Relaxed surfaces of W3MoAl4B4 (Imm2)

Miller indices refer to the conventional cell with roughly a = 3.2 Å, b = 3.2 Å, c = 27.9 Å. A slab's termination, or an adsorbate's site, needn't be the most stable one. Unless it was free, the lattice is the bulk crystal's, which may come from another functional.

A (001) slab (4 Al, 4 B, 1 Mo and 3 W atoms), relaxed in r2SCAN with the first 4 atoms held:
12
Lattice="3.1521 0 0 0 3.1548 0 0 0 27.2539" pbc="T T F"
W 0 0 11.412
Al 1.576 1.577 12.942
Al 0 0 14.339
W 1.576 1.577 15.865
Al 1.576 0 7.365
W 0 1.577 8.94
B 1.576 0 9.667
B 1.576 1.577 10.64
B 0 0 16.64
B 1.576 0 17.59
Mo 0 1.577 18.346
Al 1.576 0 19.878

A (001) slab (4 Al, 4 B, 1 Mo and 3 W atoms), relaxed in r2SCAN with the first 4 atoms held:
12
Lattice="3.1521 0 0 0 3.1548 0 0 0 27.269" pbc="T T F"
Mo 0 1.577 11.403
Al 1.576 0 12.915
Al 0 1.577 14.327
W 1.576 0 15.869
Al 0 0 7.361
W 1.576 1.577 8.924
B 0 0 9.659
B 1.576 0 10.616
B 0 1.577 16.634
B 0 0 17.609
W 1.576 1.577 18.337
Al 0 0 19.912
